Relaxed surfaces of Y2MnFeO6 (P21/c)

Miller indices refer to the conventional cell with roughly a = 7.5 Å, b = 5.3 Å, c = 5.7 Å, beta = 90.3°. A slab's termination, or an adsorbate's site, needn't be the most stable one. Unless it was free, the lattice is the bulk crystal's, which may come from another functional.

A (001) slab with H2O added as an adsorbate (8 Fe, 2 H, 8 Mn, 49 O and 16 Y atoms), relaxed in r2SCAN+U with the first 24 atoms held:
83
Lattice="5.2845 0 0 0 15.0388 0 0 0 26.0566" pbc="T T F"
O 3.557 7.334 6.639
O 3.559 14.854 6.64
O 3.495 3.895 6.706
O 3.496 11.414 6.706
O 0.538 5.621 7.228
O 0.539 13.14 7.23
Y 2.766 1.854 7.274
Y 2.767 9.373 7.275
Mn 5.22 7.437 7.487
Mn 5.221 14.957 7.488
O 4.901 1.829 7.646
Fe 5.152 3.875 7.648
O 4.901 9.347 7.645
Fe 5.152 11.394 7.648
Y 2.663 5.665 7.799
Y 2.665 13.184 7.8
O 1.544 0.337 8.478
O 1.544 7.854 8.477
O 1.578 3.283 8.651
O 1.577 10.8 8.651
O 4.3 4.129 9.352
O 4.255 7.056 9.357
O 4.298 11.649 9.352
O 4.253 14.575 9.357
Y 0.155 1.792 9.911
Y 0.164 9.316 9.919
O 2.048 5.612 10.092
O 2.046 13.128 10.09
Fe 2.63 3.74 10.346
Mn 2.672 7.441 10.328
Mn 2.661 14.954 10.323
Fe 2.636 11.26 10.354
O 3.236 1.793 10.48
O 3.246 9.315 10.489
Y 5.215 5.605 10.822
Y 5.209 13.134 10.828
O 1.101 0.339 11.357
O 1.121 7.862 11.364
O 1.028 3.253 11.469
O 1.05 10.776 11.491
O 3.675 4.121 12.082
O 3.674 11.616 12.107
O 3.767 7.032 12.185
O 3.728 14.555 12.2
Y 2.553 1.76 12.72
Y 2.589 9.322 12.751
O 0.598 13.109 13.023
O 0.609 5.576 13.066
Fe 5.271 3.628 13.201
Mn 0.047 7.452 13.195
Fe 0.037 11.179 13.23
Mn 5.281 14.976 13.237
O 4.724 9.288 13.434
O 4.665 1.765 13.469
Y 2.811 5.579 13.635
Y 2.766 13.075 13.647
O 1.566 0.36 14.202
O 1.66 3.266 14.198
O 1.629 7.831 14.192
O 1.673 10.751 14.322
O 4.232 4.089 14.908
O 4.294 11.617 14.924
O 4.235 7.055 15.063
O 4.132 14.532 15.093
Y 0.107 9.186 15.651
Y 5.28 1.729 15.757
O 2.072 13.079 15.793
Fe 2.515 3.496 15.903
O 2.297 5.558 15.91
Mn 2.505 14.957 16.05
Mn 2.637 7.468 16.065
Fe 2.749 11.115 16.068
O 3.151 1.74 16.315
Y 0.16 5.532 16.261
O 3.263 9.264 16.303
Y 5.269 13.108 16.406
O 0.857 3.497 16.846
O 0.87 0.075 16.948
O 0.969 7.588 16.915
O 0.948 10.901 17.024
O 3.744 11.981 17.672
H 0.954 10.614 17.942
H 3.104 12.361 18.278

A (001) slab with H2O added as an adsorbate (8 Fe, 2 H, 8 Mn, 49 O and 16 Y atoms), relaxed in r2SCAN+U with the first 24 atoms held:
83
Lattice="5.2845 0 0 0 15.0388 0 0 0 26.0566" pbc="T T F"
O 3.557 7.334 6.639
O 3.559 14.854 6.64
O 3.495 3.895 6.706
O 3.496 11.414 6.706
O 0.538 5.621 7.228
O 0.539 13.14 7.23
Y 2.766 1.854 7.274
Y 2.767 9.373 7.275
Mn 5.22 7.437 7.487
Mn 5.221 14.957 7.488
O 4.901 1.829 7.646
Fe 5.152 3.875 7.648
O 4.901 9.347 7.645
Fe 5.152 11.394 7.648
Y 2.663 5.665 7.799
Y 2.665 13.184 7.8
O 1.544 0.337 8.478
O 1.544 7.854 8.477
O 1.578 3.283 8.651
O 1.577 10.8 8.651
O 4.3 4.129 9.352
O 4.255 7.056 9.357
O 4.298 11.649 9.352
O 4.253 14.575 9.357
Y 0.156 1.792 9.911
Y 0.164 9.316 9.918
O 2.048 5.612 10.092
O 2.047 13.129 10.089
Fe 2.629 3.74 10.347
Mn 2.671 7.44 10.326
Mn 2.662 14.955 10.323
Fe 2.636 11.261 10.353
O 3.237 1.794 10.48
O 3.246 9.314 10.487
Y 5.214 5.603 10.824
Y 5.21 13.135 10.826
O 1.103 0.341 11.357
O 1.12 7.861 11.365
O 1.026 3.255 11.47
O 1.05 10.774 11.489
O 3.674 4.12 12.084
O 3.673 11.618 12.104
O 3.767 7.031 12.187
O 3.734 14.558 12.2
Y 2.556 1.76 12.723
Y 2.586 9.319 12.745
O 0.602 13.109 13.016
O 0.606 5.578 13.071
Fe 5.27 3.628 13.203
Mn 0.047 7.453 13.196
Fe 0.036 11.18 13.227
Mn 0.001 14.974 13.242
O 4.719 9.286 13.433
O 4.667 1.762 13.475
Y 2.81 5.581 13.639
Y 2.768 13.084 13.641
O 1.574 0.353 14.2
O 1.659 3.266 14.199
O 1.629 7.83 14.196
O 1.672 10.741 14.318
O 4.228 4.092 14.91
O 4.299 11.619 14.913
O 4.232 7.065 15.074
O 4.133 14.521 15.104
Y 0.094 9.181 15.649
Y 5.279 1.725 15.763
O 2.067 13.069 15.789
Fe 2.514 3.494 15.903
O 2.295 5.561 15.912
Fe 2.731 11.125 16.042
Mn 2.633 7.474 16.076
Mn 2.504 14.949 16.059
O 3.147 1.737 16.314
Y 0.16 5.531 16.261
O 3.262 9.274 16.342
Y 5.265 13.096 16.427
O 0.855 3.498 16.845
O 0.866 0.073 16.943
O 0.965 7.59 16.924
O 0.931 10.868 17.045
O 3.669 11.99 17.653
H 1.161 10.577 17.932
H 3.996 11.312 18.251

A (001) slab with NH3 added as an adsorbate (8 Fe, 3 H, 8 Mn, 1 N, 48 O and 16 Y atoms), relaxed in r2SCAN+U with the first 24 atoms held:
84
Lattice="5.2845 0 0 0 15.0388 0 0 0 26.0566" pbc="T T F"
O 3.557 7.334 6.639
O 3.559 14.854 6.64
O 3.495 3.895 6.706
O 3.496 11.414 6.706
O 0.538 5.621 7.228
O 0.539 13.14 7.23
Y 2.766 1.854 7.274
Y 2.767 9.373 7.275
Mn 5.22 7.437 7.487
Mn 5.221 14.957 7.488
O 4.901 1.829 7.646
Fe 5.152 3.875 7.648
O 4.901 9.347 7.645
Fe 5.152 11.394 7.648
Y 2.663 5.665 7.799
Y 2.665 13.184 7.8
O 1.544 0.337 8.478
O 1.544 7.854 8.477
O 1.578 3.283 8.651
O 1.577 10.8 8.651
O 4.3 4.129 9.352
O 4.255 7.056 9.357
O 4.298 11.649 9.352
O 4.253 14.575 9.357
Y 0.158 1.796 9.913
Y 0.159 9.312 9.913
O 2.044 5.612 10.089
O 2.044 13.13 10.091
Fe 2.629 3.744 10.349
Mn 2.665 7.436 10.322
Fe 2.63 11.261 10.349
Mn 2.665 14.956 10.322
O 3.24 1.795 10.482
O 3.24 9.313 10.482
Y 5.212 5.612 10.835
Y 5.211 13.131 10.835
O 1.111 0.337 11.364
O 1.111 7.857 11.362
O 1.029 3.256 11.471
O 1.03 10.776 11.472
O 3.667 4.12 12.091
O 3.673 11.64 12.086
O 3.75 7.039 12.198
O 3.755 14.559 12.194
Y 2.569 1.77 12.722
Y 2.569 9.28 12.722
O 0.6 5.582 13.063
O 0.599 13.102 13.081
Fe 5.27 3.639 13.212
Mn 0.02 7.457 13.239
Fe 5.274 11.152 13.208
Mn 0.025 14.982 13.234
O 4.687 1.766 13.464
O 4.687 9.284 13.465
Y 2.804 13.103 13.643
Y 2.794 5.584 13.655
O 1.613 0.323 14.203
O 1.654 3.246 14.21
O 1.61 7.841 14.203
O 1.657 10.763 14.211
O 4.222 4.089 14.91
O 4.223 11.611 14.906
O 4.186 7.049 15.079
O 4.191 14.565 15.078
Y 0.033 1.714 15.751
Y 0.026 9.231 15.755
Fe 2.513 3.507 15.911
O 2.253 5.55 15.931
Fe 2.515 11.02 15.912
O 2.27 13.07 15.912
Mn 2.576 7.46 16.069
Mn 2.587 14.983 16.073
O 3.196 1.757 16.343
Y 0.084 5.526 16.317
O 3.19 9.277 16.34
Y 0.134 13.045 16.264
O 0.924 0.043 16.925
O 0.877 3.46 16.876
O 0.93 7.583 16.941
O 0.857 11.005 16.858
H 3.158 5.384 18.405
N 4.166 5.438 18.517
H 4.459 4.604 19.017
H 4.37 6.241 19.103

A (001) slab with NH3 added as an adsorbate (8 Fe, 3 H, 8 Mn, 1 N, 48 O and 16 Y atoms), relaxed in r2SCAN+U with the first 24 atoms held:
84
Lattice="5.2845 0 0 0 15.0388 0 0 0 26.0566" pbc="T T F"
O 3.557 7.334 6.639
O 3.559 14.854 6.64
O 3.495 3.895 6.706
O 3.496 11.414 6.706
O 0.538 5.621 7.228
O 0.539 13.14 7.23
Y 2.766 1.854 7.274
Y 2.767 9.373 7.275
Mn 5.22 7.437 7.487
Mn 5.221 14.957 7.488
O 4.901 1.829 7.646
Fe 5.152 3.875 7.648
O 4.901 9.347 7.645
Fe 5.152 11.394 7.648
Y 2.663 5.665 7.799
Y 2.665 13.184 7.8
O 1.544 0.337 8.478
O 1.544 7.854 8.477
O 1.578 3.283 8.651
O 1.577 10.8 8.651
O 4.3 4.129 9.352
O 4.255 7.056 9.357
O 4.298 11.649 9.352
O 4.253 14.575 9.357
Y 0.158 1.796 9.914
Y 0.158 9.311 9.913
O 2.043 5.612 10.089
O 2.043 13.131 10.092
Fe 2.629 3.744 10.349
Mn 2.664 7.435 10.322
Fe 2.629 11.261 10.348
Mn 2.664 14.956 10.322
O 3.238 1.795 10.482
O 3.238 9.313 10.483
Y 5.21 5.612 10.835
Y 5.211 13.132 10.835
O 1.111 0.336 11.365
O 1.109 7.856 11.363
O 1.027 3.257 11.472
O 1.029 10.776 11.473
O 3.664 4.119 12.092
O 3.672 11.641 12.085
O 3.746 7.038 12.197
O 3.755 14.559 12.193
Y 2.568 1.77 12.722
Y 2.566 9.28 12.724
O 0.596 5.582 13.065
O 0.598 13.102 13.082
Fe 5.267 3.639 13.211
Mn 0.016 7.456 13.238
Fe 5.272 11.151 13.206
Mn 0.024 14.982 13.233
O 4.686 1.767 13.462
O 4.684 9.284 13.462
Y 2.804 13.104 13.642
Y 2.791 5.584 13.657
O 1.612 0.324 14.204
O 1.65 3.244 14.211
O 1.606 7.841 14.201
O 1.654 10.762 14.212
O 4.22 4.087 14.911
O 4.221 11.611 14.903
O 4.184 7.048 15.078
O 4.19 14.567 15.076
Y 0.033 1.716 15.751
Y 0.028 9.233 15.754
Fe 2.514 3.506 15.909
O 2.249 5.55 15.927
Fe 2.516 11.021 15.912
O 2.27 13.07 15.911
Mn 2.577 7.46 16.071
Mn 2.587 14.983 16.072
O 3.197 1.755 16.341
Y 0.082 5.525 16.318
O 3.19 9.279 16.34
Y 0.133 13.045 16.262
O 0.922 0.043 16.922
O 0.879 3.458 16.877
O 0.929 7.585 16.939
O 0.856 11.007 16.857
H 3.163 5.324 18.432
N 4.173 5.379 18.525
H 4.484 4.53 18.988
H 4.379 6.164 19.134

A (001) slab (8 Fe, 8 Mn, 48 O and 16 Y atoms), relaxed in r2SCAN+U with the first 24 atoms held:
80
Lattice="5.2845 0 0 0 15.0388 0 0 0 26.0566" pbc="T T F"
O 3.557 7.334 6.639
O 3.559 14.854 6.64
O 3.495 3.895 6.706
O 3.496 11.414 6.706
O 0.538 5.621 7.228
O 0.539 13.14 7.23
Y 2.766 1.854 7.274
Y 2.767 9.373 7.275
Mn 5.22 7.437 7.487
Mn 5.221 14.957 7.488
O 4.901 1.829 7.646
Fe 5.152 3.875 7.648
O 4.901 9.347 7.645
Fe 5.152 11.394 7.648
Y 2.663 5.665 7.799
Y 2.665 13.184 7.8
O 1.544 0.337 8.478
O 1.544 7.854 8.477
O 1.578 3.283 8.651
O 1.577 10.8 8.651
O 4.3 4.129 9.352
O 4.255 7.056 9.357
O 4.298 11.649 9.352
O 4.253 14.575 9.357
Y 0.158 1.795 9.913
Y 0.159 9.312 9.913
O 2.044 5.612 10.091
O 2.043 13.131 10.091
Fe 2.63 3.742 10.348
Mn 2.666 7.436 10.322
Fe 2.629 11.261 10.349
Mn 2.664 14.956 10.322
O 3.239 1.794 10.482
O 3.239 9.314 10.482
Y 5.212 5.612 10.835
Y 5.211 13.131 10.835
O 1.11 0.337 11.364
O 1.112 7.856 11.363
O 1.03 3.257 11.472
O 1.028 10.776 11.472
O 3.671 4.119 12.087
O 3.671 11.639 12.087
O 3.753 7.039 12.195
O 3.753 14.559 12.194
Y 2.569 1.765 12.723
Y 2.568 9.284 12.723
O 0.598 5.582 13.075
O 0.597 13.102 13.076
Fe 5.272 3.634 13.21
Mn 0.022 7.459 13.238
Fe 5.271 11.154 13.21
Mn 0.023 14.979 13.236
O 4.686 1.765 13.467
O 4.686 9.285 13.467
Y 2.801 5.583 13.645
Y 2.8 13.103 13.645
O 1.612 0.32 14.2
O 1.657 3.247 14.207
O 1.612 7.839 14.201
O 1.656 10.766 14.207
O 4.221 4.095 14.908
O 4.22 11.613 14.908
O 4.187 7.041 15.081
O 4.186 14.561 15.081
Y 0.022 1.713 15.759
Y 0.022 9.233 15.759
Fe 2.51 3.502 15.911
O 2.258 5.548 15.914
Fe 2.51 11.022 15.911
O 2.259 13.068 15.912
Mn 2.578 7.459 16.072
Mn 2.579 14.979 16.071
O 3.182 1.756 16.33
Y 0.124 5.523 16.285
O 3.181 9.275 16.33
Y 0.124 13.043 16.283
O 0.916 0.043 16.918
O 0.854 3.482 16.853
O 0.916 7.562 16.919
O 0.852 11.002 16.853
